Relaxed point defects in TlSbO3 (R-3)

Each is one defect in a periodic cell, named by the atoms that it adds and removes. Nearby atoms may have rearranged, and its site needn't be the most stable one. Unless it was free, the lattice is the bulk crystal's, which may come from another functional.

One O vacancy (O35Sb12Tl12, charge +2), relaxed in r2SCAN+rVV10:
59
Lattice="5.3224 -9.2186 0 -2.6612 -7.6822 7.0218 -7.9835 -1.5364 -7.0218" pbc="T T T"
O -4.461 -10.54 -4.785
O -4.718 -7.712 -4.691
O -4.274 -4.856 -4.683
O -7.429 -3.129 -4.726
O -6.972 -5.97 -4.639
O -1.529 -9.641 -4.333
Sb -2.896 -10.871 -3.718
Sb 0.21 -9.074 -3.683
Sb -5.41 -9.196 -3.563
Sb -5.292 -6.163 -3.576
Sb -7.956 -4.671 -3.515
Sb -2.657 -4.625 -3.531
O -3.691 -9.515 -2.538
O -0.556 -7.7 -2.51
O -6.28 -4.825 -2.469
O -3.103 -12.265 -2.371
O -6.34 -10.529 -2.427
O -5.903 -7.668 -2.411
O -3.662 -5.955 -2.448
O -1.02 -4.839 -2.409
O -3.322 -3.122 -2.394
O -3.659 -15.121 -2.344
O 1.53 -9.553 -2.329
Tl -2.657 -7.722 -0.981
Tl -5.294 -12.244 -0.865
Tl -7.911 -7.679 -0.854
Tl -0.018 -12.482 -0.808
Tl 2.603 -7.687 -0.811
Tl 0.015 -3.122 -0.818
Tl -5.323 -15.295 0.822
Tl 2.528 -10.891 0.795
Tl -7.953 -10.776 0.791
Tl -2.632 -10.667 0.899
Tl -5.07 -6.14 0.882
Tl -0.132 -6.139 0.864
O -1.979 -15.253 2.238
O -4.285 -13.597 2.366
O 1.036 -13.55 2.428
O -1.626 -12.434 2.395
O -4.663 -10.75 2.427
O 0.58 -10.71 2.406
O -6.906 -9.002 2.378
O 0.912 -7.855 2.411
O 3.667 -12.484 2.465
O -1.736 -8.981 2.502
O -4.363 -7.848 2.541
O -2.098 -6.133 2.467
Sb -2.637 -13.748 3.463
Sb 0.013 -12.247 3.541
Sb -0.052 -9.199 3.54
Sb 2.653 -13.802 3.579
Sb -5.294 -9.268 3.579
Sb -2.693 -7.644 3.634
O -1.005 -13.617 4.586
O 2.039 -15.311 4.738
O 1.651 -12.468 4.668
O -0.614 -10.739 4.678
O -3.719 -8.968 4.745
O -1.019 -7.879 4.693

One Sb vacancy (O36Sb11Tl12, charge -5), loosely relaxed in r2SCAN+rVV10:
59
Lattice="5.3224 -9.2186 0 -2.6612 -7.6822 7.0218 -7.9835 -1.5364 -7.0218" pbc="T T T"
Tl -5.942 -2.691 -5.905
O -4.333 -10.025 -4.967
O -1.322 -9.595 -4.901
O -2.491 -12.328 -4.586
O -4.805 -7.441 -4.633
O -4.434 -4.667 -4.567
O -7.143 -5.827 -4.459
Sb -2.693 -4.608 -3.603
Sb -0.029 -9.351 -3.53
Sb -5.166 -9.117 -3.514
Sb -5.455 -6.012 -3.462
Sb -2.833 -13.667 -3.283
O 1.802 -9.387 -2.561
O -6.198 -10.556 -2.467
O -0.628 -7.728 -2.455
O -1.057 -4.894 -2.467
O -6.018 -7.603 -2.406
O -3.751 -5.805 -2.395
O -3.166 -3.056 -2.418
O -3.689 -9.082 -2.293
O -9.03 -6.069 -2.33
O -6.388 -4.7 -2.294
O -0.674 -10.594 -2.214
O -3.558 -12.581 -1.882
Tl 0.044 -3.225 -0.951
Tl 2.527 -7.753 -0.884
Tl -2.628 -7.449 -0.91
Tl 0.299 -12.253 -0.804
Tl -2.656 -10.681 -0.789
Tl -7.919 -7.708 -0.829
Tl -5.643 -12.418 -0.676
Tl -5.35 -6.158 0.899
Tl -5.476 -15.884 1.004
Tl 0.089 -6.049 1.032
Tl 3.403 -10.554 1.087
O -4.641 -10.812 2.334
O -6.851 -9.052 2.343
O -4.18 -7.943 2.328
O -1.955 -15.391 2.412
O -4.39 -13.709 2.38
O -1.64 -12.557 2.363
O 0.738 -10.819 2.426
O -1.502 -9.009 2.365
O -2.019 -6.156 2.434
O 0.953 -13.754 2.518
O 1.023 -7.787 2.474
O 3.489 -12.519 2.61
Sb -2.684 -13.884 3.437
Sb -5.229 -9.249 3.418
Sb -0.035 -12.317 3.501
Sb 0.132 -9.224 3.479
Sb -2.554 -7.77 3.473
Sb 2.618 -13.922 3.637
O -3.566 -9.107 4.539
O -0.56 -10.744 4.622
O -0.94 -7.95 4.637
O 2.046 -15.53 4.663
O -1.115 -13.555 4.656
O 1.518 -12.662 4.734

One Sb vacancy (O36Sb11Tl12, charge -4, atomic moments summing to 0.7 μB), loosely relaxed in r2SCAN+rVV10:
59
Lattice="5.3224 -9.2186 0 -2.6612 -7.6822 7.0218 -7.9835 -1.5364 -7.0218" pbc="T T T"
Tl -6.049 -2.704 -5.837
O -4.33 -10.042 -4.937
O -1.353 -9.585 -4.847
O -4.809 -7.436 -4.627
O -4.441 -4.662 -4.541
O -7.13 -5.819 -4.425
O -2.484 -12.266 -4.337
Sb 0.02 -9.31 -3.57
Sb -2.687 -4.608 -3.603
Sb -5.224 -9.107 -3.549
Sb -5.43 -6.009 -3.434
Sb -2.823 -13.746 -3.202
O 1.809 -9.386 -2.579
O -6.201 -10.555 -2.495
O -0.619 -7.721 -2.488
O -1.055 -4.891 -2.47
O -6.012 -7.613 -2.402
O -3.72 -5.824 -2.377
O -3.169 -3.052 -2.423
O -3.71 -9.051 -2.314
O -9.046 -6.103 -2.276
O -0.605 -10.582 -2.215
O -6.379 -4.739 -2.224
O -3.572 -12.682 -1.731
Tl -2.65 -10.734 -1.382
Tl 0.035 -3.2 -0.977
Tl 2.51 -7.751 -0.887
Tl -2.577 -7.434 -0.892
Tl -7.9 -7.767 -0.804
Tl 0.387 -12.237 -0.74
Tl -5.774 -12.409 -0.607
Tl -5.326 -6.137 0.891
Tl -5.461 -15.883 0.988
Tl 0.08 -6.014 1.021
Tl 3.441 -10.564 1.126
O -1.628 -12.544 2.341
O -4.649 -10.819 2.313
O -6.86 -9.057 2.329
O -1.515 -9 2.339
O -4.186 -7.936 2.314
O -1.949 -15.368 2.379
O -4.39 -13.699 2.365
O 0.741 -10.815 2.417
O 0.996 -7.781 2.447
O -2.013 -6.138 2.44
O 0.971 -13.735 2.506
O 3.506 -12.501 2.686
Sb -2.679 -13.854 3.41
Sb -5.226 -9.257 3.39
Sb -0.031 -12.317 3.493
Sb 0.11 -9.229 3.456
Sb -2.556 -7.763 3.46
Sb 2.603 -13.929 3.66
O -3.571 -9.107 4.514
O -1.112 -13.565 4.633
O -0.562 -10.745 4.61
O -0.942 -7.957 4.62
O 2.03 -15.54 4.662
O 1.509 -12.661 4.751

One interstitial O atom (O37Sb12Tl12, charge -2), loosely relaxed in r2SCAN+rVV10:
61
Lattice="5.3224 -9.2186 0 -2.6612 -7.6822 7.0218 -7.9835 -1.5364 -7.0218" pbc="T T T"
O -4.162 -5.246 -4.828
O -1.704 -9.409 -4.693
O -4.764 -7.815 -4.665
O -7.011 -5.979 -4.698
O -7.397 -3.081 -4.717
O -4.37 -10.614 -4.612
Sb -2.673 -10.765 -3.584
Sb -0.019 -9.19 -3.606
Sb -5.34 -6.216 -3.601
Sb -7.996 -4.619 -3.6
Sb -5.372 -9.285 -3.51
O -4.26 -3.081 -3.547
Sb -2.754 -4.516 -3.385
O -3.701 -15.124 -2.476
O -3.269 -12.309 -2.46
O -1.038 -10.524 -2.505
O -6.369 -4.89 -2.509
O -6.392 -10.563 -2.382
O -3.701 -9.471 -2.434
O 1.541 -9.503 -2.368
O -5.975 -7.716 -2.43
O -0.622 -7.736 -2.394
O -3.802 -5.87 -2.346
O -1.07 -4.994 -2.243
O -2.583 -3.054 -1.887
Tl 0.183 -12.344 -1.145
Tl -5.279 -12.279 -0.897
Tl 2.69 -7.771 -0.902
Tl -8.052 -7.675 -0.864
Tl -2.68 -7.683 -0.928
Tl -0.258 -3.05 -0.85
Tl 2.523 -10.731 0.802
Tl -0.037 -6.174 0.818
Tl -5.408 -15.097 0.93
Tl -2.662 -10.756 0.907
Tl -5.4 -6.271 0.92
Tl -7.764 -10.762 1.115
O -6.817 -8.61 2.185
O -2.103 -6.128 2.348
O -1.677 -3.284 2.318
O -2.128 -15.254 2.367
O 0.952 -13.591 2.398
O 0.544 -10.75 2.399
O -1.704 -8.99 2.424
O 0.97 -7.955 2.396
O -4.34 -7.935 2.447
O -4.354 -13.54 2.506
O -1.715 -12.458 2.477
O -4.528 -10.756 2.543
Sb 2.628 -13.787 3.453
Sb -0.05 -12.279 3.533
Sb -0.07 -9.224 3.528
Sb -2.718 -7.64 3.517
Sb -2.719 -13.807 3.571
Sb -5.395 -9.299 3.609
O 2.033 -15.275 4.612
O -1.007 -13.641 4.631
O 1.65 -12.441 4.572
O -1.024 -7.832 4.582
O -0.674 -10.748 4.651
O -3.713 -8.796 4.727

One interstitial O atom (O37Sb12Tl12, charge -1, atomic moments summing to 0.9 μB), loosely relaxed in r2SCAN+rVV10:
61
Lattice="5.3224 -9.2186 0 -2.6612 -7.6822 7.0218 -7.9835 -1.5364 -7.0218" pbc="T T T"
O -4.192 -5.129 -4.808
O -1.684 -9.423 -4.704
O -4.771 -7.769 -4.674
O -7.003 -5.944 -4.703
O -7.399 -3.075 -4.719
O -4.37 -10.581 -4.628
Sb -2.682 -10.755 -3.59
Sb -0.017 -9.211 -3.604
Sb -5.347 -6.187 -3.596
Sb -8.004 -4.609 -3.592
Sb -5.371 -9.257 -3.516
Sb -2.724 -4.58 -3.438
O -4.218 -3.084 -3.301
O -3.695 -15.122 -2.461
O -3.275 -12.295 -2.461
O -1.044 -10.532 -2.501
O -3.694 -9.446 -2.45
O -6.369 -4.864 -2.498
O -6.379 -10.541 -2.373
O 1.561 -9.504 -2.393
O -5.972 -7.692 -2.432
O -0.624 -7.733 -2.42
O -3.777 -5.888 -2.375
O -1.055 -4.96 -2.314
O -2.662 -3.083 -1.92
Tl 0.026 -12.337 -1.013
Tl -5.265 -12.281 -0.895
Tl 2.669 -7.764 -0.893
Tl -8.025 -7.657 -0.869
Tl -2.671 -7.695 -0.926
Tl -0.193 -3.068 -0.874
Tl 2.525 -10.729 0.842
Tl -0.033 -6.173 0.835
Tl -5.402 -15.176 0.887
Tl -2.649 -10.74 0.905
Tl -5.348 -6.199 0.896
Tl -7.872 -10.767 0.97
O -6.858 -8.741 2.204
O -1.683 -3.284 2.336
O -2.076 -15.301 2.365
O 0.958 -13.591 2.417
O 0.553 -10.748 2.427
O -1.698 -9 2.44
O -4.332 -7.922 2.422
O 0.963 -7.939 2.407
O -2.093 -6.128 2.364
O -4.333 -13.579 2.454
O -1.696 -12.466 2.463
O -4.602 -10.767 2.511
Sb -2.693 -13.829 3.534
Sb 2.63 -13.794 3.475
Sb -0.058 -9.218 3.547
Sb -2.707 -7.644 3.517
Sb -0.043 -12.279 3.553
Sb -5.375 -9.26 3.557
O 2.029 -15.3 4.621
O -1.02 -13.635 4.638
O 1.648 -12.456 4.599
O -1.035 -7.847 4.61
O -0.667 -10.745 4.679
O -3.715 -8.858 4.683

One interstitial Tl atom (O36Sb12Tl13, charge +3), loosely relaxed in r2SCAN+rVV10:
61
Lattice="5.3224 -9.2186 0 -2.6612 -7.6822 7.0218 -7.9835 -1.5364 -7.0218" pbc="T T T"
O -4.338 -10.551 -4.611
O -1.651 -9.434 -4.6
O -4.714 -7.728 -4.624
O -6.971 -5.944 -4.591
O -4.345 -4.78 -4.599
O -7.282 -3.068 -4.602
Sb -2.724 -10.71 -3.511
Sb -5.362 -9.243 -3.48
Sb 0.001 -9.129 -3.524
Sb -5.322 -6.235 -3.513
Sb -8.053 -4.65 -3.539
Sb -2.596 -4.654 -3.526
Tl -5.322 -3.074 -3.462
O -3.711 -15.135 -2.407
O -3.266 -12.298 -2.432
O -6.364 -10.567 -2.382
O -0.989 -10.561 -2.418
O -3.698 -9.431 -2.382
O 1.65 -9.419 -2.444
O -5.954 -7.696 -2.357
O -0.608 -7.634 -2.417
O -3.666 -5.934 -2.439
O -6.314 -4.792 -2.426
O -0.978 -4.811 -2.431
O -3.335 -3.079 -2.415
Tl -5.203 -12.425 -0.873
Tl 2.661 -7.675 -0.854
Tl -8.036 -7.576 -0.866
Tl -2.628 -7.658 -0.85
Tl -0.034 -3.153 -0.841
Tl -0.073 -12.325 0.016
Tl -7.899 -10.717 0.043
Tl -5.351 -15.39 0.83
Tl 2.704 -10.668 0.824
Tl -5.267 -6.262 0.844
Tl 0.005 -6.154 0.839
Tl -2.783 -10.615 0.858
O -2.026 -15.353 2.339
O -4.284 -13.613 2.362
O 0.981 -13.593 2.371
O -1.612 -12.479 2.369
O 0.6 -10.775 2.365
O -4.718 -10.748 2.418
O -7.002 -9.06 2.434
O -1.671 -9.002 2.419
O -4.272 -7.913 2.389
O 1.013 -7.913 2.399
O -2.039 -6.154 2.382
O -1.661 -3.301 2.35
Sb -2.619 -13.804 3.462
Sb 2.632 -13.845 3.465
Sb -5.25 -9.177 3.525
Sb -0.009 -9.231 3.47
Sb -2.63 -7.665 3.54
Sb 0.012 -12.279 3.551
O 2.038 -15.355 4.621
O -1.012 -13.6 4.609
O 1.675 -12.512 4.594
O -0.982 -7.911 4.636
O -0.597 -10.736 4.652
O -3.659 -8.986 4.657

One interstitial Tl atom (O36Sb12Tl13, charge +1), loosely relaxed in r2SCAN+rVV10:
61
Lattice="5.3224 -9.2186 0 -2.6612 -7.6822 7.0218 -7.9835 -1.5364 -7.0218" pbc="T T T"
O -7.377 -3.079 -4.661
O -4.314 -10.513 -4.626
O -1.646 -9.438 -4.626
O -4.714 -7.683 -4.622
O -6.977 -5.946 -4.61
O -4.317 -4.843 -4.642
Sb -2.666 -4.606 -3.565
Sb -2.664 -10.763 -3.54
Sb -5.326 -9.21 -3.495
Sb -0.006 -9.216 -3.507
Sb -5.321 -6.146 -3.507
Sb -7.989 -4.608 -3.53
O -3.672 -15.13 -2.395
O -3.275 -12.291 -2.414
O -6.344 -10.533 -2.406
O -1.036 -10.522 -2.401
O -3.677 -9.462 -2.408
O 1.645 -9.438 -2.404
O -5.93 -7.675 -2.373
O -0.616 -7.677 -2.389
O -3.658 -5.915 -2.407
O -6.334 -4.809 -2.426
O -1.024 -4.803 -2.422
O -3.281 -3.088 -2.403
Tl -5.306 -12.299 -0.868
Tl -0.146 -12.251 -0.907
Tl -2.636 -7.857 -0.893
Tl -8.008 -7.712 -0.877
Tl 2.669 -7.686 -0.897
Tl 0.122 -2.997 -0.911
Tl -2.661 -4.61 -0.013
Tl -5.34 -15.354 0.856
Tl -2.67 -10.751 0.885
Tl -7.962 -10.722 0.863
Tl 2.623 -10.581 0.881
Tl -5.45 -6.213 0.9
Tl 0.14 -6.185 0.894
O -2.056 -15.365 2.397
O -4.302 -13.614 2.391
O 1.017 -13.631 2.41
O -1.646 -12.518 2.394
O 0.607 -10.757 2.378
O -4.722 -10.741 2.366
O -6.977 -9 2.412
O -1.65 -8.998 2.391
O -4.317 -7.898 2.398
O 1.029 -7.914 2.388
O -2.047 -6.129 2.39
O -1.667 -3.301 2.389
Sb -2.664 -13.824 3.512
Sb 2.662 -13.826 3.548
Sb -0.002 -12.292 3.501
Sb -5.325 -9.219 3.51
Sb 0 -9.218 3.497
Sb -2.664 -7.681 3.498
O 2.054 -15.373 4.638
O -1.019 -13.599 4.619
O 1.639 -12.5 4.618
O -0.61 -10.752 4.617
O -3.672 -8.999 4.611
O -1.013 -7.898 4.599

One interstitial Tl atom (O36Sb12Tl13, charge +2, atomic moments summing to 0.9 μB), loosely relaxed in r2SCAN+rVV10:
61
Lattice="5.3224 -9.2186 0 -2.6612 -7.6822 7.0218 -7.9835 -1.5364 -7.0218" pbc="T T T"
O -4.269 -10.556 -4.719
O -1.605 -9.471 -4.668
O -4.707 -7.7 -4.734
O -6.971 -5.908 -4.679
O -4.382 -4.705 -4.525
O -7.188 -3.087 -4.515
Sb -2.68 -10.736 -3.554
Sb -5.336 -9.251 -3.618
Sb 0.02 -9.173 -3.551
Sb -5.328 -6.22 -3.585
Sb -2.613 -4.658 -3.55
Sb -8.034 -4.647 -3.553
O -6.329 -10.568 -2.501
O -3.71 -9.433 -2.488
O 1.68 -9.416 -2.453
O -5.954 -7.742 -2.488
O -0.594 -7.65 -2.452
O -9.045 -5.967 -2.481
O -3.668 -5.969 -2.468
O -0.97 -4.843 -2.464
O -3.291 -12.296 -2.446
Tl -5.304 -3.097 -2.438
O -1.11 -10.342 -2.328
O -6.447 -5.046 -2.347
O -3.034 -3.088 -2.316
Tl -7.964 -7.677 -0.951
Tl -5.316 -12.291 -0.902
Tl -2.614 -7.723 -0.949
Tl 2.713 -7.693 -0.885
Tl -0.071 -3.084 -0.894
Tl -0.103 -12.252 0.468
Tl -8.002 -10.717 0.697
Tl -5.276 -15.392 0.77
Tl 2.75 -10.652 0.777
Tl -2.879 -10.59 0.796
Tl -5.272 -6.298 0.759
Tl 0.005 -6.13 0.771
O -1.992 -15.363 2.334
O -4.281 -13.619 2.333
O -1.654 -9.005 2.335
O -4.299 -7.953 2.298
O 1.032 -7.962 2.273
O -2.113 -6.112 2.257
O -1.674 -3.255 2.338
O 0.932 -13.55 2.405
O -1.614 -12.454 2.425
O -4.743 -10.765 2.357
O 0.598 -10.806 2.404
O -7.035 -9.151 2.523
Sb 2.626 -13.821 3.424
Sb -0.01 -9.201 3.443
Sb -2.637 -7.644 3.416
Sb -2.625 -13.827 3.45
Sb -5.264 -9.204 3.489
Sb -0.008 -12.261 3.663
O 2.006 -15.357 4.519
O -0.973 -7.816 4.496
O 1.676 -12.524 4.634
O -3.618 -8.953 4.557
O -1.034 -13.607 4.653
O -0.626 -10.683 4.66

One interstitial Sb atom (O36Sb13Tl12, charge +5), loosely relaxed in r2SCAN+rVV10:
61
Lattice="5.3224 -9.2186 0 -2.6612 -7.6822 7.0218 -7.9835 -1.5364 -7.0218" pbc="T T T"
O -4.288 -10.524 -4.656
O -4.705 -7.699 -4.639
O -1.634 -9.422 -4.541
O -6.983 -5.952 -4.534
O -4.453 -4.586 -4.536
O -7.052 -3.065 -4.545
Sb -2.725 -10.692 -3.516
Sb -5.354 -9.241 -3.501
Sb 0.015 -9.115 -3.515
Sb -5.334 -6.251 -3.509
Sb -8.08 -4.652 -3.548
Sb -2.594 -4.673 -3.509
Sb -5.32 -3.071 -3.513
O -3.296 -12.285 -2.514
O -0.867 -10.779 -2.486
O 1.665 -9.411 -2.492
O -3.685 -5.942 -2.483
O -6.201 -4.579 -2.503
O -3.589 -3.081 -2.479
O -3.696 -15.117 -2.395
O -6.348 -10.571 -2.42
O -3.677 -9.426 -2.383
O -5.954 -7.689 -2.353
O -0.612 -7.664 -2.388
O -1.028 -4.839 -2.373
Tl -5.207 -12.425 -0.866
Tl -8.056 -7.592 -0.842
Tl -2.646 -7.647 -0.788
Tl 2.69 -7.64 -0.831
Tl -0.018 -3.189 -0.798
Tl -7.925 -10.738 -0.137
Tl -0.058 -12.302 0.124
Tl -5.332 -15.4 0.786
Tl 2.686 -10.636 0.785
Tl -5.254 -6.236 0.831
Tl -0.018 -6.181 0.821
Tl -2.782 -10.627 0.856
O -2.028 -15.36 2.348
O -1.658 -3.288 2.334
O -4.305 -13.622 2.379
O 0.958 -13.6 2.402
O -1.635 -12.477 2.407
O 0.597 -10.801 2.357
O -1.672 -8.988 2.389
O -4.288 -7.932 2.385
O 1.048 -7.927 2.355
O -2.067 -6.144 2.368
O -4.688 -10.763 2.509
O -7.102 -9.249 2.498
Sb 0 -9.233 3.42
Sb -2.625 -13.806 3.493
Sb 2.62 -13.845 3.47
Sb -5.226 -9.177 3.542
Sb -2.617 -7.664 3.535
Sb 0.002 -12.277 3.584
O 2.069 -15.365 4.637
O 1.674 -12.52 4.615
O -0.594 -10.708 4.648
O -0.955 -7.91 4.603
O -1.042 -13.581 4.655
O -3.659 -9.003 4.675

One interstitial Sb atom (O36Sb13Tl12, charge +3), loosely relaxed in r2SCAN+rVV10:
61
Lattice="5.3224 -9.2186 0 -2.6612 -7.6822 7.0218 -7.9835 -1.5364 -7.0218" pbc="T T T"
O -4.248 -10.553 -4.718
O -4.696 -7.681 -4.713
O -6.96 -5.91 -4.661
O -1.606 -9.465 -4.637
O -4.468 -4.542 -4.352
O -6.984 -3.08 -4.344
Sb -5.347 -9.255 -3.615
Sb -2.697 -10.7 -3.517
Sb -0.002 -9.148 -3.499
Sb -5.344 -6.243 -3.542
Sb -8.046 -4.679 -3.533
Sb -2.575 -4.651 -3.498
Sb -5.315 -3.096 -2.811
O -3.319 -12.299 -2.485
O -6.335 -10.579 -2.514
O -3.729 -9.417 -2.462
O 1.683 -9.411 -2.462
O -5.973 -7.754 -2.467
O -9.057 -5.977 -2.473
O -3.668 -5.971 -2.471
O -0.595 -7.631 -2.417
O -0.944 -4.842 -2.428
O -1.098 -10.384 -2.313
O -6.429 -5.001 -2.345
O -3.09 -3.087 -2.301
Tl -7.991 -7.675 -0.951
Tl -5.323 -12.307 -0.926
Tl -2.635 -7.713 -0.89
Tl 2.722 -7.666 -0.877
Tl -0.025 -3.099 -0.882
Tl -0.109 -12.28 0.293
Tl -7.998 -10.7 0.508
Tl -5.262 -15.398 0.767
Tl 2.693 -10.652 0.758
Tl -2.848 -10.617 0.809
Tl -5.269 -6.266 0.773
Tl 0 -6.132 0.761
O -2.01 -15.391 2.339
O 0.575 -10.796 2.347
O -1.668 -8.995 2.33
O -4.32 -7.959 2.323
O 1.04 -7.959 2.258
O -2.115 -6.118 2.252
O -1.642 -3.258 2.32
O -4.3 -13.62 2.363
O 0.946 -13.554 2.357
O -1.625 -12.475 2.39
O -4.727 -10.768 2.399
O -7.126 -9.31 2.695
Sb 2.618 -13.823 3.405
Sb -0.012 -9.208 3.416
Sb -2.635 -7.641 3.428
Sb -2.614 -13.826 3.456
Sb -5.224 -9.209 3.538
Sb -0.003 -12.26 3.597
O 2.008 -15.35 4.518
O -0.966 -7.827 4.493
O -1.01 -13.608 4.619
O 1.682 -12.505 4.583
O -0.617 -10.693 4.628
O -3.599 -8.949 4.6

One interstitial Sb atom (O36Sb13Tl12, charge +4, atomic moments summing to 0.9 μB), loosely relaxed in r2SCAN+rVV10:
61
Lattice="5.3224 -9.2186 0 -2.6612 -7.6822 7.0218 -7.9835 -1.5364 -7.0218" pbc="T T T"
O -4.266 -10.536 -4.696
O -4.7 -7.686 -4.682
O -1.623 -9.44 -4.588
O -6.963 -5.924 -4.609
O -4.478 -4.53 -4.387
O -6.981 -3.069 -4.391
Sb -5.354 -9.249 -3.568
Sb -2.718 -10.692 -3.516
Sb -0.002 -9.125 -3.499
Sb -5.338 -6.248 -3.526
Sb -8.063 -4.67 -3.543
Sb -2.578 -4.657 -3.493
Sb -5.32 -3.082 -3.065
O -3.324 -12.295 -2.509
O -6.338 -10.573 -2.474
O 1.675 -9.401 -2.479
O -9.037 -5.959 -2.457
O -3.671 -5.961 -2.477
O -1.015 -10.53 -2.35
O -3.711 -9.416 -2.427
O -5.969 -7.724 -2.419
O -0.607 -7.633 -2.404
O -6.349 -4.839 -2.378
O -0.969 -4.824 -2.406
O -3.289 -3.083 -2.337
Tl -5.304 -12.356 -0.926
Tl -8.034 -7.66 -0.927
Tl 2.727 -7.644 -0.863
Tl 0.016 -3.124 -0.859
Tl -2.643 -7.679 -0.833
Tl -0.085 -12.292 0.212
Tl -7.953 -10.706 0.281
Tl -5.279 -15.391 0.774
Tl -2.833 -10.628 0.826
Tl 2.693 -10.639 0.76
Tl -5.28 -6.262 0.791
Tl 0.005 -6.152 0.778
O -2.028 -15.378 2.341
O 0.956 -13.572 2.348
O 0.583 -10.797 2.339
O -4.311 -7.956 2.34
O 1.04 -7.947 2.299
O -2.096 -6.143 2.279
O -1.64 -3.279 2.309
O -4.304 -13.613 2.373
O -1.622 -12.483 2.379
O -1.669 -9.009 2.355
O -4.72 -10.764 2.451
O -7.138 -9.31 2.654
Sb 2.623 -13.843 3.408
Sb -0.005 -9.223 3.424
Sb -2.617 -13.809 3.468
Sb -5.226 -9.191 3.543
Sb -2.627 -7.661 3.46
Sb 0.007 -12.272 3.574
O 2.033 -15.361 4.546
O -0.968 -7.866 4.535
O -1.017 -13.598 4.622
O 1.687 -12.522 4.574
O -0.591 -10.713 4.634
O -3.625 -8.975 4.63

One interstitial Sb atom (O36Sb13Tl12, charge +2, atomic moments summing to 0.8 μB), loosely relaxed in r2SCAN+rVV10:
61
Lattice="5.3224 -9.2186 0 -2.6612 -7.6822 7.0218 -7.9835 -1.5364 -7.0218" pbc="T T T"
O -4.68 -7.947 -4.98
O -7.041 -5.884 -4.871
O -4.212 -10.7 -4.761
O -1.583 -9.457 -4.595
O -6.931 -3.066 -4.366
O -4.343 -4.258 -4.339
Sb -5.353 -9.352 -3.761
Sb -5.276 -6.306 -3.843
Sb -8.038 -4.699 -3.653
Sb -2.681 -10.73 -3.526
Sb -0.019 -9.154 -3.384
Sb -2.542 -4.577 -3.394
Sb -5.322 -3.206 -2.799
O -5.997 -7.787 -2.722
O -6.338 -10.622 -2.597
O -9.027 -5.992 -2.563
O -3.311 -12.351 -2.543
O -3.779 -9.458 -2.532
O -3.674 -5.893 -2.465
O -6.421 -5.045 -2.52
O -1.153 -10.384 -2.257
O 1.651 -9.384 -2.308
O -0.636 -7.625 -2.318
O -0.917 -4.823 -2.311
O -3.065 -3.036 -2.164
Tl -7.856 -7.629 -1.091
Tl -5.305 -12.283 -0.982
Tl -2.806 -7.709 -0.949
Tl 2.812 -7.634 -0.78
Tl 0.049 -3.036 -0.79
Tl -0.23 -12.352 0.3
Tl -7.874 -10.534 0.593
Tl 2.591 -10.688 0.7
Tl -0.087 -6.211 0.686
Tl -5.083 -15.368 0.788
Tl -2.888 -10.615 0.855
Tl -5.328 -6.3 0.86
O 1.009 -8.095 2.138
O -2.161 -6.129 2.235
O 0.507 -10.847 2.327
O -1.699 -3.251 2.264
O 0.905 -13.588 2.387
O -1.734 -9.012 2.359
O -4.366 -7.903 2.444
O -2.025 -15.385 2.458
O -4.292 -13.566 2.455
O -1.659 -12.495 2.462
O -4.595 -10.681 2.57
O -7.083 -9.223 2.767
Sb 2.614 -13.813 3.382
Sb -0.041 -9.239 3.384
Sb -2.642 -7.62 3.466
Sb -2.634 -13.825 3.562
Sb -0.021 -12.277 3.625
Sb -5.234 -9.159 3.685
O -0.926 -7.807 4.453
O 2.057 -15.309 4.553
O 1.692 -12.487 4.569
O -0.618 -10.693 4.641
O -1.002 -13.605 4.696
O -3.588 -8.861 4.718

O in place of one Tl atom (O37Sb12Tl11, charge +1), loosely relaxed in r2SCAN+rVV10:
60
Lattice="5.3224 -9.2186 0 -2.6612 -7.6822 7.0218 -7.9835 -1.5364 -7.0218" pbc="T T T"
O -4.273 -10.577 -4.496
O -1.66 -9.465 -4.538
O -4.656 -7.712 -4.493
O -6.966 -6.015 -4.504
O -7.305 -3.126 -4.529
O -4.339 -4.894 -4.406
Sb 0.014 -9.272 -3.468
Sb -2.621 -10.813 -3.431
Sb -5.313 -9.257 -3.45
Sb -5.336 -6.223 -3.354
Sb -7.967 -4.658 -3.427
Sb -2.646 -4.634 -3.403
O -3.739 -15.172 -2.378
O -6.385 -10.59 -2.447
O 1.669 -9.481 -2.393
O -0.625 -7.694 -2.351
O -0.971 -4.858 -2.366
O -3.236 -12.326 -2.304
O -1.024 -10.5 -2.291
O -3.643 -9.443 -2.292
O -5.959 -7.777 -2.284
O -6.353 -4.918 -2.265
O -3.261 -3.116 -2.271
O -3.596 -6.085 -2.242
Tl -2.519 -7.83 -1.111
Tl -8.138 -7.861 -0.928
Tl 2.622 -7.653 -0.886
Tl 0.079 -3.071 -0.949
Tl -5.234 -12.318 -0.765
Tl -0.183 -12.185 -0.63
O -2.13 -9.175 0.696
Tl 2.791 -10.741 0.817
Tl -5.377 -6.184 0.847
Tl -5.345 -15.386 0.928
Tl -0.053 -6.065 0.914
Tl -7.937 -10.869 0.967
O -1.655 -8.726 1.948
O 0.607 -10.784 2.214
O 0.998 -13.621 2.319
O -1.666 -12.602 2.284
O 1.104 -7.91 2.315
O -2.158 -6.088 2.292
O -2.057 -15.422 2.441
O -4.785 -10.842 2.415
O -4.45 -7.917 2.358
O -1.598 -3.285 2.416
O -4.383 -13.707 2.514
O -7.036 -9.092 2.454
Sb 0.069 -9.257 3.316
Sb -0.053 -12.308 3.38
Sb -2.803 -7.618 3.381
Sb -2.653 -13.819 3.471
Sb 2.621 -13.778 3.476
Sb -5.354 -9.318 3.511
O -1.062 -7.95 4.248
O -0.733 -10.714 4.378
O 1.59 -12.441 4.522
O -3.632 -9.026 4.504
O 2.014 -15.35 4.578
O -1.018 -13.594 4.587
